Relaxed point defects in RuOsP4 (P2/m)

Each is one defect in a periodic cell, named by the atoms that it adds and removes. Nearby atoms may have rearranged, and its site needn't be the most stable one. Unless it was free, the lattice is the bulk crystal's, which may come from another functional.

Os in place of one P atom (Os9P31Ru8, charge -2, atomic moments summing to 0.9 μB), loosely relaxed in r2SCAN+rVV10:
48
Lattice="-5.1033 5.8244 5.8889 5.1033 5.8244 -5.8889 -5.099 5.8244 -5.903" pbc="T T T"
Os -2.546 10.17 -8.84
Os -2.539 13.097 -8.828
P -0.806 8.719 -8.102
P -0.844 11.63 -8.062
P -3.48 7.269 -6.728
P 1.782 7.282 -6.628
P -3.385 10.15 -6.641
P -3.368 13.093 -6.628
Ru 0.093 8.737 -5.905
Ru -5.087 11.63 -5.912
Ru -0.019 11.626 -5.878
Ru -5.095 14.545 -5.905
Os -1.903 7.131 -5.263
P -1.741 9.988 -5.163
P -1.732 13.117 -5.164
P 3.387 7.276 -5.146
P -4.316 5.803 -3.67
P 0.85 5.835 -3.706
P -4.298 8.728 -3.682
P 0.835 8.708 -3.692
P -4.247 11.634 -3.725
P -4.263 14.552 -3.705
Os -2.556 10.152 -2.952
Os -2.536 13.1 -2.967
Os -2.57 4.383 -2.927
Os -2.598 7.261 -2.867
Os -7.646 10.191 -2.943
P -0.841 2.925 -2.208
P -0.813 5.81 -2.208
P -5.933 8.729 -2.179
P -0.826 8.715 -2.198
P -5.886 11.645 -2.236
P -0.849 11.615 -2.202
P -8.509 10.198 -0.753
P -3.384 4.373 -0.735
P -3.42 7.275 -0.698
P -3.377 10.139 -0.742
Ru -4.944 11.663 -0.052
Ru -0.043 2.95 -0.006
Ru -5.102 8.691 -0.001
Ru -0.061 11.587 -0.005
P -1.738 4.373 0.741
P -1.728 7.261 0.727
P -1.747 10.151 0.731
P -6.904 10.524 0.733
P -4.294 5.797 2.199
P -4.292 8.736 2.188
Os -2.563 7.265 2.918

P in place of one Ru atom (Os8P33Ru7, charge +1), loosely relaxed in r2SCAN+rVV10:
48
Lattice="-5.1033 5.8244 5.8889 5.1033 5.8244 -5.8889 -5.099 5.8244 -5.903" pbc="T T T"
Os -2.545 10.208 -8.848
P -0.843 8.726 -8.105
P -0.828 11.656 -8.134
P -3.445 7.345 -6.628
P 1.716 7.271 -6.624
P -3.407 10.185 -6.647
P -3.396 13.112 -6.633
Ru -0.024 8.724 -5.906
P 3.369 7.209 -5.163
P -1.742 7.278 -5.178
P -1.732 10.186 -5.181
P -1.714 13.105 -5.162
P -4.237 5.797 -3.657
P 0.806 5.832 -3.691
P 0.805 8.718 -3.698
P -4.292 8.753 -3.728
P -4.291 11.652 -3.698
P -4.293 14.524 -3.698
Os -2.56 4.349 -2.967
Os -2.57 7.277 -2.982
Os -2.547 10.189 -2.953
Os 2.546 7.276 -2.945
Os -2.523 13.092 -2.938
P -0.786 11.612 -2.355
P -0.821 2.919 -2.183
P -0.839 5.825 -2.199
P -5.917 8.725 -2.231
P -0.835 8.716 -2.191
P -5.949 11.65 -2.221
P -3.391 4.35 -0.758
P -3.378 7.287 -0.761
P -8.367 9.985 -0.772
P -3.393 10.217 -0.762
P -9.782 11.428 -0.173
Ru -0.033 2.999 0.004
Ru -5.099 5.821 -0.045
Ru -0.038 5.842 0.005
Ru -5.086 8.738 -0.009
Ru -0.038 8.703 0.015
Ru -5.13 11.647 -0.019
P -1.75 4.367 0.725
P -1.748 7.29 0.74
P -1.748 10.349 0.713
P -6.785 10.164 0.752
P -4.256 5.805 2.124
P -4.287 8.746 2.197
Os -2.563 4.345 2.913
Os -2.593 7.281 2.931

P in place of one Ru atom (Os8P33Ru7, charge +3, atomic moments summing to 1.5 μB), loosely relaxed in r2SCAN+rVV10:
48
Lattice="-5.1033 5.8244 5.8889 5.1033 5.8244 -5.8889 -5.099 5.8244 -5.903" pbc="T T T"
Os -2.513 13.096 -8.882
P -0.816 8.717 -8.108
P -0.835 11.637 -8.088
P -3.406 7.406 -6.653
P -3.365 10.214 -6.659
P -3.36 13.085 -6.662
P 1.743 7.268 -6.635
Ru 0.003 8.729 -5.909
P -1.737 7.267 -5.184
P 3.412 7.405 -5.165
P -1.714 10.179 -5.178
P -1.712 13.109 -5.167
P 0.834 5.828 -3.715
P 0.821 8.717 -3.711
P -4.285 8.76 -3.735
P -4.28 11.66 -3.706
P -4.274 14.532 -3.704
P -4.268 5.793 -3.584
Os -2.555 4.367 -2.972
Os 2.575 4.359 -2.976
Os -2.577 7.281 -2.992
Os -2.542 10.191 -2.958
Os -2.52 13.105 -2.937
P -0.829 11.617 -2.344
P -0.813 2.935 -2.194
P -0.818 5.835 -2.224
P -5.907 8.733 -2.233
P -0.823 8.707 -2.225
P -5.932 11.652 -2.216
P -3.384 4.355 -0.752
P -3.385 7.284 -0.763
P -8.411 10.036 -0.777
P -3.401 10.205 -0.788
Ru 0 3.012 -0.013
Ru -5.101 5.824 -0.021
Ru 0 5.859 -0.013
Ru -5.1 8.742 -0.021
Ru 0.001 8.73 -0.013
P -0.003 11.331 -0.012
Ru -5.1 11.647 -0.021
P -1.733 4.389 0.73
P -1.738 7.261 0.734
P -1.791 10.036 0.737
P -6.799 10.206 0.747
P -4.264 5.813 2.158
P -4.295 8.733 2.192
Os -2.575 4.359 2.951
Os -2.586 7.272 2.953

P in place of one Ru atom (Os8P33Ru7, charge -1), loosely relaxed in r2SCAN+rVV10:
48
Lattice="-5.1033 5.8244 5.8889 5.1033 5.8244 -5.8889 -5.099 5.8244 -5.903" pbc="T T T"
P -0.829 8.74 -8.114
P -0.829 11.642 -8.101
P -3.351 7.423 -6.685
P 1.725 7.251 -6.609
P -3.403 10.177 -6.626
P -3.405 13.098 -6.621
Ru -0.007 8.712 -5.901
Ru -0.004 11.64 -5.924
P -1.736 7.279 -5.167
P -1.73 10.19 -5.163
P -1.729 13.088 -5.163
P 3.374 7.113 -5.13
P -4.28 5.817 -3.657
P 0.799 5.816 -3.684
P -4.286 8.737 -3.708
P 0.81 8.71 -3.693
P -4.29 11.637 -3.688
P -4.285 14.539 -3.706
Os -2.567 4.35 -2.96
Os -2.565 7.28 -2.959
Os 2.533 4.374 -2.931
Os 2.53 7.261 -2.927
Os -2.53 10.195 -2.94
Os -2.53 13.082 -2.94
P -0.744 11.638 -2.386
P -0.834 2.911 -2.18
P -0.846 5.813 -2.194
P -5.932 8.717 -2.223
P -0.833 8.716 -2.178
P -5.95 11.64 -2.22
P -3.389 4.355 -0.757
P -3.387 7.276 -0.755
P -8.456 10.031 -0.796
P -3.377 10.206 -0.72
P -9.774 11.639 -0.326
Ru -0.034 2.976 0.013
Ru -0.043 5.811 0.011
Ru -0.029 8.649 0.013
Ru -5.111 8.745 -0.011
Ru -5.141 11.641 -0.018
P -1.749 4.351 0.721
P -1.747 7.279 0.721
P -6.84 10.178 0.721
P -1.722 10.358 0.752
P -4.228 5.816 2.095
P -4.291 8.748 2.196
Os -2.557 4.335 2.906
Os -2.557 7.297 2.905

P in place of one Ru atom (Os8P33Ru7, charge -3), loosely relaxed in r2SCAN+rVV10:
48
Lattice="-5.1033 5.8244 5.8889 5.1033 5.8244 -5.8889 -5.099 5.8244 -5.903" pbc="T T T"
Os -2.55 10.155 -8.822
Os -2.548 13.136 -8.822
P -0.819 8.706 -8.11
P -0.884 11.638 -8.025
P -3.391 7.088 -6.687
P 1.741 7.288 -6.64
P -3.343 10.191 -6.623
P -3.357 13.118 -6.632
Ru -0.002 8.711 -5.898
Ru -5.039 8.805 -5.925
Ru -5.064 11.645 -5.933
P 4.683 5.816 -5.53
P -1.743 7.219 -5.202
P -1.694 13.119 -5.168
P 3.372 7.437 -5.104
P -1.708 10.227 -5.135
P 0.853 5.817 -3.703
P 0.8 8.741 -3.67
P -4.146 8.761 -3.705
P -4.271 11.67 -3.723
P -4.267 14.525 -3.743
P -4.391 5.774 -3.563
Os -2.572 4.352 -2.992
Os -2.579 7.081 -2.999
Os -2.521 13.125 -2.957
Os -2.51 10.387 -2.946
P -5.881 8.762 -2.254
P -0.729 11.701 -2.252
P -0.807 2.92 -2.205
P -0.793 5.796 -2.24
P -0.928 8.717 -2.239
P -5.905 11.649 -2.233
P -3.374 4.346 -0.766
P -3.363 7.24 -0.798
P -3.342 10.232 -0.771
P -8.503 10.368 -0.797
Ru -5.082 5.819 -0.021
Ru 0.006 8.65 -0.031
Ru -5.073 8.758 -0.042
Ru -5.064 11.648 -0.017
P -1.685 4.347 0.699
P -1.704 7.269 0.684
P -6.824 10.201 0.67
P -1.744 10.041 0.778
P -4.258 5.828 2.144
P -4.264 8.722 2.184
Os -2.535 4.374 2.901
Os -2.529 7.266 2.899

P in place of one Ru atom (Os8P33Ru7, charge +4, atomic moments summing to 0.7 μB), loosely relaxed in r2SCAN+rVV10:
48
Lattice="-5.1033 5.8244 5.8889 5.1033 5.8244 -5.8889 -5.099 5.8244 -5.903" pbc="T T T"
Os -2.498 13.084 -8.9
P -0.814 8.72 -8.11
P -0.817 11.635 -8.09
P -3.385 7.448 -6.664
P -3.356 10.222 -6.657
P -3.358 13.086 -6.66
P 1.735 7.263 -6.648
Ru 0.003 8.724 -5.909
Ru 0.003 11.645 -5.91
P -1.73 7.263 -5.172
P 3.388 7.453 -5.153
P -1.709 10.182 -5.173
P -1.708 13.106 -5.166
P 0.829 5.83 -3.718
P 0.82 8.72 -3.709
P -4.283 8.755 -3.735
P -4.281 11.658 -3.705
P -4.272 14.532 -3.704
P -4.263 5.787 -3.589
Os -2.552 4.364 -2.967
Os 2.579 4.374 -2.982
Os -2.575 7.275 -2.99
Os -2.546 10.188 -2.962
Os -2.522 13.098 -2.941
P -0.834 11.61 -2.34
P -0.815 2.93 -2.195
P -0.817 5.834 -2.225
P -5.903 8.734 -2.234
P -0.825 8.708 -2.225
P -5.928 11.655 -2.212
P -3.389 4.358 -0.757
P -3.389 7.281 -0.764
P -8.379 10.014 -0.782
P -3.407 10.206 -0.796
Ru 0 3.004 -0.013
Ru 0 5.856 -0.013
Ru -5.1 8.738 -0.021
Ru 0 8.745 -0.013
P 0.001 11.309 -0.014
Ru -5.1 11.645 -0.021
P -1.743 4.399 0.729
P -1.74 7.262 0.731
P -1.82 10.017 0.742
P -6.793 10.206 0.757
P -4.281 5.81 2.16
P -4.299 8.734 2.193
Os -2.58 4.375 2.958
Os -2.601 7.26 2.97

P in place of one Os atom (Os7P33Ru8, charge +1), relaxed in r2SCAN+rVV10:
48
Lattice="-5.1033 5.8244 5.8889 5.1033 5.8244 -5.8889 -5.099 5.8244 -5.903" pbc="T T T"
Os -2.547 10.201 -8.843
Os -2.51 13.111 -8.847
P -0.82 8.74 -8.097
P -0.836 11.632 -8.086
P -3.405 7.279 -6.703
P 1.747 7.289 -6.618
P -3.363 10.212 -6.635
P -3.347 13.115 -6.63
Ru -0.01 5.838 -5.87
Ru -0.019 8.733 -5.867
Ru -5.067 8.755 -5.915
Ru -5.093 11.672 -5.895
Ru -5.093 14.558 -5.9
P -1.76 7.273 -5.298
P 3.406 7.287 -5.148
P -1.719 10.211 -5.128
P -1.699 13.11 -5.143
P -4.333 5.658 -3.71
P 0.838 5.851 -3.677
P 0.837 8.729 -3.669
P -4.259 8.858 -3.695
P -4.246 11.655 -3.688
P -4.249 14.564 -3.684
P -3.034 7.204 -3.14
Os -7.634 10.195 -2.957
Os -2.515 4.31 -2.933
Os -2.514 10.278 -2.934
Os -2.507 13.116 -2.935
P -0.79 2.929 -2.2
P -0.816 5.987 -2.216
P -0.821 8.62 -2.212
P -5.918 8.756 -2.214
P -0.787 11.648 -2.203
P -5.917 11.657 -2.214
P -3.357 10.224 -0.754
P -3.353 4.342 -0.746
P -3.429 7.279 -0.699
P -8.461 10.182 -0.749
Ru -5.078 5.814 -0.024
Ru -5.079 8.75 -0.03
Ru -10.179 11.633 -0.033
P -1.706 4.374 0.741
P -1.711 7.291 0.706
P -1.719 10.192 0.735
P -6.818 10.184 0.758
P -4.265 5.821 2.19
P -4.27 8.75 2.188
Os -2.55 7.287 2.914

P in place of one Os atom (Os7P33Ru8, charge -1), loosely relaxed in r2SCAN+rVV10:
48
Lattice="-5.1033 5.8244 5.8889 5.1033 5.8244 -5.8889 -5.099 5.8244 -5.903" pbc="T T T"
Os -2.508 13.097 -8.856
Os -2.535 10.199 -8.848
P -0.813 8.723 -8.1
P -0.792 11.646 -8.117
P -3.436 7.272 -6.739
P 1.741 7.27 -6.618
P -3.364 10.209 -6.643
P -3.345 13.098 -6.633
Ru -0.022 5.826 -5.877
Ru -0.02 8.714 -5.877
Ru -5.075 11.656 -5.884
Ru -5.076 14.539 -5.884
P -1.808 7.272 -5.347
P 3.399 7.273 -5.157
P -1.692 13.095 -5.151
P -1.71 10.197 -5.136
P -4.281 5.671 -3.768
P -4.281 8.874 -3.768
P 0.812 5.846 -3.65
P 0.812 8.697 -3.65
P -4.247 11.643 -3.679
P -4.246 14.549 -3.678
P -2.965 7.272 -3.373
Os -7.639 10.168 -2.96
Os -2.516 4.285 -2.94
Os -2.514 10.261 -2.941
Os -2.503 13.095 -2.937
P -0.79 2.918 -2.221
P -0.855 6.01 -2.171
P -0.855 8.536 -2.17
P -5.894 8.722 -2.228
P -5.916 11.644 -2.212
P -0.788 11.626 -2.221
P -3.361 4.357 -0.753
P -8.468 10.161 -0.755
P -3.362 10.185 -0.753
P -3.337 7.271 -0.706
Ru -0.001 2.938 -0.039
Ru -5.074 5.807 -0.016
Ru -5.074 8.734 -0.014
Ru -0.002 11.607 -0.039
P -1.716 4.373 0.728
P -1.718 10.173 0.729
P -1.715 7.272 0.752
P -6.815 10.167 0.754
P -4.261 5.812 2.184
P -4.26 8.73 2.186
Os -2.541 7.27 2.931

P in place of one Os atom (Os7P33Ru8, charge -3), loosely relaxed in r2SCAN+rVV10:
48
Lattice="-5.1033 5.8244 5.8889 5.1033 5.8244 -5.8889 -5.099 5.8244 -5.903" pbc="T T T"
Os -2.457 13.105 -8.826
P -0.82 8.691 -8.121
P -0.825 11.562 -8.063
P -3.368 7.285 -6.708
P 1.777 7.284 -6.637
P -3.366 10.193 -6.642
P -3.295 13.109 -6.606
Ru -5.071 5.833 -5.907
Ru 0.024 5.891 -5.912
Ru -5.073 8.739 -5.908
Ru 0.023 8.68 -5.912
Ru -0.001 11.4 -5.894
Ru -5.078 11.684 -5.919
Ru -5.078 14.535 -5.918
P -1.753 7.284 -5.268
P -1.565 13.108 -5.186
P 3.431 7.285 -5.138
P -1.739 10.135 -5.138
P -4.325 5.667 -3.66
P 0.868 5.863 -3.691
P 0.868 8.699 -3.691
P -4.326 8.902 -3.661
P -4.227 11.666 -3.698
P -4.226 14.549 -3.698
Os 2.55 4.358 -2.951
Os -2.509 4.305 -2.934
P -3.206 7.285 -2.911
Os -2.509 10.263 -2.932
Os -2.464 13.107 -2.929
P -0.779 2.936 -2.202
P -0.811 6.011 -2.236
P -0.81 8.557 -2.236
P -5.928 8.826 -2.174
P -0.779 11.632 -2.2
P -5.925 11.696 -2.232
P -8.469 10.201 -0.753
P -3.329 4.311 -0.745
P -3.652 7.284 -0.653
P -3.33 10.256 -0.744
Ru -5.104 8.991 -0.005
P -1.768 7.285 0.633
P -1.698 4.38 0.729
P -1.698 10.191 0.729
P -6.841 10.257 0.75
P -4.287 5.782 2.163
P -4.286 8.781 2.162
Os -2.554 4.379 2.938
Os -2.58 7.281 2.854

P in place of one Os atom (Os7P33Ru8, charge -2, atomic moments summing to 0.7 μB), loosely relaxed in r2SCAN+rVV10:
48
Lattice="-5.1033 5.8244 5.8889 5.1033 5.8244 -5.8889 -5.099 5.8244 -5.903" pbc="T T T"
Os -2.542 10.192 -8.85
Os -2.478 13.106 -8.828
P -0.822 8.704 -8.113
P -0.821 11.579 -8.067
P -3.393 7.285 -6.713
P 1.768 7.284 -6.632
P -3.364 10.2 -6.643
P -3.304 13.11 -6.604
Ru 0.006 5.885 -5.893
Ru 0.005 8.682 -5.893
Ru -5.072 8.754 -5.915
Ru 0.01 11.415 -5.905
Ru -5.084 11.671 -5.904
Ru -5.084 14.55 -5.906
P -1.769 7.283 -5.282
P -1.571 13.108 -5.182
P 3.427 7.285 -5.14
P -1.733 10.16 -5.136
P -4.316 5.666 -3.683
P 0.853 5.864 -3.678
P 0.853 8.701 -3.678
P -4.315 8.9 -3.684
P -4.229 11.666 -3.689
P -4.229 14.549 -3.69
P -3.154 7.284 -3
Os -7.645 10.196 -2.962
Os -2.51 4.302 -2.932
Os -2.509 10.265 -2.932
Os -2.472 13.108 -2.927
P -0.779 2.934 -2.208
P -0.815 5.99 -2.215
P -0.815 8.577 -2.215
P -5.924 8.81 -2.179
P -0.779 11.633 -2.206
P -5.925 11.685 -2.224
P -8.466 10.194 -0.754
P -3.334 4.309 -0.747
P -3.602 7.284 -0.663
P -3.334 10.257 -0.747
Ru -5.094 8.977 -0.017
Ru -10.173 11.641 -0.024
P -1.704 4.375 0.734
P -1.755 7.285 0.651
P -1.704 10.196 0.734
P -6.836 10.231 0.753
P -4.281 5.782 2.16
P -4.281 8.783 2.159
Os -2.578 7.282 2.873

P in place of one Os atom (Os20P85Ru21, charge +4, atomic moments summing to 0.7 μB), loosely relaxed in r2SCAN+rVV10:
126
Lattice="10.2001 5.8244 5.91 5.1055 -2.9122 -11.7848 -10.2023 8.7366 -0.0141" pbc="T T T"
Ru 5.113 -2.906 -11.774
P -1.718 4.339 -11.061
P 3.381 -1.45 -11.036
P 5.903 0.219 -9.609
P 0.837 2.903 -9.596
P -4.363 5.688 -9.62
P 0.855 5.846 -9.619
Os 2.56 1.457 -8.844
Os 7.653 1.526 -8.833
Os -2.541 4.375 -8.844
Os 2.54 4.376 -8.834
P -2.539 6.91 -8.846
P 4.282 -0.012 -8.094
P 9.396 0.189 -8.06
P -0.802 2.859 -8.088
P 4.262 2.931 -8.082
P -0.72 5.676 -8.073
P 4.279 5.831 -8.085
P 1.724 1.444 -6.638
P 6.832 1.492 -6.634
P 11.927 1.472 -6.623
P -3.371 4.341 -6.632
P 1.736 4.358 -6.627
P 6.823 4.376 -6.631
P 1.728 7.29 -6.641
P 6.824 7.279 -6.631
P -3.394 7.25 -6.515
Ru 5.131 -0.011 -5.916
Ru 0.008 2.914 -5.891
Ru 5.093 2.905 -5.885
Ru 10.213 2.917 -5.875
Ru -5.09 5.824 -5.912
Ru -0.007 5.832 -5.908
Ru 5.102 5.825 -5.889
Ru 10.203 5.83 -5.877
Ru -0.027 8.727 -5.919
Ru 5.104 8.742 -5.889
P -6.823 7.28 -5.163
P 3.38 1.455 -5.146
P 8.483 1.474 -5.131
P -1.713 4.351 -5.142
P 3.388 4.373 -5.138
P 8.481 4.374 -5.138
P -1.698 7.27 -5.136
P 3.381 7.277 -5.147
P 8.481 7.275 -5.139
P 3.372 10.175 -5.15
P 0.833 0 -3.695
P 0.836 2.917 -3.691
P 5.926 2.92 -3.683
P 11.027 2.921 -3.679
P -4.281 5.816 -3.693
P 0.832 5.827 -3.686
P 5.927 5.82 -3.69
P 11.024 5.825 -3.681
P 5.916 8.699 -3.69
P -4.269 8.75 -3.707
P 0.827 8.751 -3.687
Os -2.548 4.365 -2.95
Os -7.644 7.285 -2.963
Os -2.562 7.279 -2.955
Os 2.546 7.286 -2.95
Os 2.564 1.459 -2.942
Os 7.649 1.461 -2.934
Os 2.551 4.377 -2.941
Os 7.65 4.374 -2.935
Os 12.76 4.372 -2.932
Os 7.653 7.291 -2.936
Os 2.555 10.195 -2.948
P -0.824 2.919 -2.204
P 4.277 2.922 -2.191
P 9.379 2.913 -2.183
P -5.931 5.818 -2.206
P -0.832 5.824 -2.204
P 4.279 5.83 -2.192
P 9.377 5.811 -2.178
P -5.918 8.726 -2.222
P -0.835 8.74 -2.2
P 4.271 8.728 -2.183
P 4.248 11.658 -2.17
P 1.696 1.453 -0.761
P -3.383 4.361 -0.754
P -3.372 7.273 -0.756
P 1.722 4.391 -0.746
P 6.819 4.372 -0.737
P 11.917 4.373 -0.729
P 1.719 7.291 -0.746
P 6.825 7.281 -0.731
P -3.377 10.204 -0.747
P 1.72 10.199 -0.742
Ru 0.029 2.907 0.03
Ru 5.068 2.901 0.037
Ru -5.096 5.832 -0.009
Ru -0.011 5.831 -0.007
Ru 5.106 5.822 0.008
Ru 10.198 5.824 0.019
Ru -5.105 8.737 -0.002
Ru -0.002 8.741 -0.003
Ru 5.102 8.741 0.009
Ru 0.002 11.651 0.001
P 3.395 1.424 0.617
P -1.731 4.38 0.737
P -1.724 7.292 0.742
P 3.377 7.283 0.75
P -1.715 10.2 0.746
P 3.371 4.401 0.756
P 8.477 4.361 0.758
P 8.483 7.276 0.763
P 3.374 10.18 0.758
P 5.922 2.909 2.217
P 5.939 5.846 2.2
P 0.785 5.881 2.188
P 5.922 8.736 2.212
P 0.821 8.75 2.197
P 0.826 11.655 2.197
Os -2.557 10.199 2.949
Os 7.643 4.371 2.965
Os 2.546 7.284 2.952
Os 7.661 7.285 2.966
Os 2.547 10.194 2.951
P 9.371 5.818 3.701
P 4.302 5.868 3.713
P 4.27 8.742 3.708
P -0.823 11.648 3.695
P 1.717 13.094 5.142
P 6.824 7.294 5.166

Ru in place of one Os atom (Os20P84Ru22, charge -2), loosely relaxed in r2SCAN+rVV10:
126
Lattice="10.2001 5.8244 5.91 5.1055 -2.9122 -11.7848 -10.2023 8.7366 -0.0141" pbc="T T T"
P -1.719 4.379 -11.052
P 3.381 -1.46 -11.04
P 5.932 -0.008 -9.58
P 0.827 2.922 -9.592
P -4.27 5.838 -9.597
P 0.827 5.834 -9.589
Os 2.552 1.461 -8.838
Os 7.654 1.451 -8.833
Os -2.547 4.381 -8.848
Os 2.552 4.377 -8.841
Ru -2.547 7.276 -8.844
P 4.28 -0.004 -8.089
P -0.823 2.918 -8.097
P 4.278 2.915 -8.091
P -0.825 5.828 -8.094
P 4.28 5.82 -8.086
P -0.824 8.726 -8.095
P 1.724 1.468 -6.636
P 6.828 1.464 -6.631
P 11.927 1.467 -6.622
P -3.376 4.381 -6.645
P 1.724 4.376 -6.638
P 6.825 4.372 -6.631
P -3.376 7.281 -6.637
P 1.726 7.282 -6.632
P 6.827 7.281 -6.624
Ru 5.103 0.004 -5.889
Ru 0.001 2.924 -5.896
Ru 5.103 2.922 -5.89
Ru 10.203 2.923 -5.882
Ru -5.098 5.819 -5.9
Ru 0.002 5.819 -5.893
Ru 5.105 5.816 -5.886
Ru 10.204 5.817 -5.88
Ru 0 8.74 -5.897
Ru 5.104 8.742 -5.888
P 3.38 1.461 -5.15
P -1.721 4.367 -5.151
P -6.825 7.277 -5.162
P -1.722 7.277 -5.155
P 3.382 10.198 -5.151
P 8.482 1.462 -5.144
P 3.381 4.364 -5.146
P 8.482 4.365 -5.139
P 3.38 7.277 -5.149
P 8.481 7.28 -5.141
P 0.826 0.007 -3.696
P 0.826 2.918 -3.694
P 5.927 2.917 -3.689
P 11.027 2.919 -3.681
P -4.274 5.823 -3.699
P 0.827 5.825 -3.692
P 5.929 5.825 -3.686
P 11.027 5.826 -3.679
P -4.276 8.744 -3.704
P 0.825 8.746 -3.697
P 5.927 8.747 -3.689
Os -7.651 7.282 -2.958
Os -2.55 7.283 -2.951
Os 2.552 1.463 -2.945
Os 7.652 1.462 -2.939
Os -2.549 4.361 -2.946
Os 2.553 4.364 -2.941
Os 7.653 4.361 -2.935
Os 12.75 4.365 -2.927
Os 2.551 7.285 -2.945
Os 7.652 7.285 -2.938
Os 2.55 10.202 -2.945
P -0.823 2.908 -2.196
P 4.278 2.908 -2.191
P 9.378 2.907 -2.184
P -5.925 5.821 -2.205
P -0.823 5.822 -2.198
P 4.278 5.825 -2.192
P 9.377 5.823 -2.184
P -5.927 8.739 -2.209
P -0.825 8.739 -2.202
P 4.276 8.743 -2.195
P 4.277 11.65 -2.193
P 1.721 1.462 -0.741
P -3.377 4.37 -0.74
P 1.724 4.367 -0.734
P 6.824 4.369 -0.729
P 11.924 4.368 -0.722
P -3.378 7.293 -0.748
P 1.724 7.29 -0.741
P 6.824 7.294 -0.734
P -3.377 10.2 -0.749
P 1.723 10.198 -0.74
Ru -0.001 0.014 0.001
Ru 0.001 2.9 0.005
Ru 5.101 2.9 0.01
Ru -5.102 5.833 -0.007
Ru -0.001 5.831 0.001
Ru 5.101 5.834 0.007
Ru 10.2 5.832 0.015
Ru 0 8.744 0
Ru 5.101 8.749 0.007
Ru -5.102 8.752 -0.008
Ru 0 11.638 0.003
P 3.378 1.454 0.748
P -1.723 4.363 0.743
P 3.376 4.36 0.749
P -1.723 7.284 0.739
P 3.379 7.286 0.746
P -1.722 10.188 0.744
P 8.476 4.363 0.754
P 8.479 7.287 0.753
P 3.379 10.189 0.752
P 5.924 2.908 2.212
P 0.825 5.828 2.2
P 5.924 5.831 2.207
P 0.825 8.739 2.201
P 5.926 8.741 2.208
P 0.825 11.647 2.204
Os -2.549 10.187 2.947
Os 7.65 4.37 2.959
Os 2.55 7.284 2.95
Os 7.652 7.287 2.959
Os 2.55 10.185 2.955
P 4.273 5.822 3.701
P 9.375 5.826 3.709
P 4.275 8.73 3.705
P -0.825 11.646 3.698
P 6.819 7.287 5.163
P 1.72 13.118 5.156

Os in place of one Ru atom (Os22P84Ru20, charge -2), relaxed in r2SCAN+rVV10:
126
Lattice="10.2001 5.8244 5.91 5.1055 -2.9122 -11.7848 -10.2023 8.7366 -0.0141" pbc="T T T"
P 3.381 -1.446 -11.047
P -1.719 4.357 -11.047
P 5.93 0.013 -9.585
P 0.829 2.914 -9.589
P -4.273 5.829 -9.599
P 0.827 5.83 -9.59
Os -2.546 7.294 -8.851
Os 2.554 1.457 -8.839
Os 7.657 1.455 -8.831
Os -2.547 4.363 -8.845
Os 2.553 4.367 -8.837
P 4.279 0.002 -8.089
P -0.821 2.906 -8.093
P 4.28 2.908 -8.086
P -0.824 5.828 -8.097
P 4.278 5.827 -8.091
P -0.821 8.736 -8.095
P 1.724 1.455 -6.633
P 6.827 1.455 -6.626
P -3.375 4.374 -6.642
P 1.725 4.375 -6.634
P 6.829 4.373 -6.627
P -3.376 7.292 -6.648
P 1.724 7.291 -6.639
P 6.826 7.287 -6.634
P 1.724 10.188 -6.634
Ru 5.103 -0.004 -5.888
Ru 0.003 2.907 -5.893
Ru 5.104 2.905 -5.886
Ru 10.207 2.909 -5.879
Ru -5.099 5.841 -5.906
Ru 0.001 5.841 -5.896
Ru 5.103 5.835 -5.891
Ru 10.203 5.841 -5.884
Ru 0.002 8.733 -5.893
Ru 5.104 8.724 -5.886
Os 5.104 11.644 -5.887
P -1.722 4.373 -5.159
P 3.38 4.37 -5.153
P -6.821 7.281 -5.161
P -1.721 7.283 -5.155
P 3.38 1.447 -5.143
P 8.483 1.449 -5.138
P 8.482 4.373 -5.143
P 3.382 7.277 -5.147
P 8.482 7.282 -5.14
P 3.379 10.177 -5.145
P 0.828 0 -3.692
P 0.827 2.918 -3.694
P 5.929 2.917 -3.687
P 11.031 2.917 -3.68
P -4.276 5.835 -3.705
P 0.826 5.833 -3.696
P 5.928 5.831 -3.69
P 11.028 5.834 -3.683
P -4.274 8.738 -3.7
P 0.827 8.736 -3.691
P 5.928 8.732 -3.685
Os -2.55 4.38 -2.954
Os -7.649 7.277 -2.957
Os -2.55 7.279 -2.951
Os -2.548 10.19 -2.95
Os 2.553 1.454 -2.942
Os 2.553 4.379 -2.947
Os 7.653 4.379 -2.938
Os 12.754 4.382 -2.932
Os 2.552 7.278 -2.942
Os 7.653 7.277 -2.935
Os 2.552 10.188 -2.941
P -0.824 2.921 -2.202
P 4.278 2.917 -2.195
P 9.379 2.916 -2.189
P -5.925 5.823 -2.208
P -0.825 5.826 -2.2
P 4.278 5.825 -2.193
P 9.378 5.824 -2.185
P -5.925 8.731 -2.204
P -0.823 8.731 -2.197
P 4.278 8.73 -2.19
P 4.276 11.653 -2.195
P -3.378 4.381 -0.75
P 1.727 1.469 -0.737
P 1.722 4.381 -0.743
P 6.826 4.378 -0.735
P 11.926 4.378 -0.73
P -3.38 7.28 -0.745
P 1.723 7.28 -0.736
P 6.825 7.279 -0.729
P -3.377 10.199 -0.746
P 1.725 10.199 -0.738
Ru 0 2.932 -0.001
Ru 5.102 2.93 0.006
Ru -5.101 5.822 -0.006
Ru 0 5.823 0.002
Ru 5.103 5.821 0.008
Ru 10.203 5.821 0.017
Ru -5.102 8.729 -0.005
Ru 0 8.727 0.002
Ru 5.102 8.728 0.008
Ru 0 11.667 -0.002
P 3.38 1.464 0.745
P -1.72 4.371 0.742
P 3.38 4.37 0.749
P -1.724 7.272 0.744
P -1.724 10.196 0.736
P 3.379 10.196 0.743
P 8.482 4.368 0.757
P 3.38 7.272 0.751
P 8.48 7.273 0.76
P 5.925 2.923 2.206
P 0.826 5.826 2.204
P 5.928 5.826 2.211
P 0.824 8.74 2.201
P 5.925 8.742 2.208
P 0.824 11.657 2.198
Os -2.552 10.205 2.942
Os 2.55 10.201 2.948
Os 7.652 4.366 2.961
Os 2.551 7.277 2.954
Os 7.651 7.281 2.963
P 4.278 5.82 3.705
P 9.378 5.821 3.714
P 4.275 8.74 3.701
P -0.826 11.646 3.696
P 6.823 7.292 5.164
P 1.721 13.095 5.159
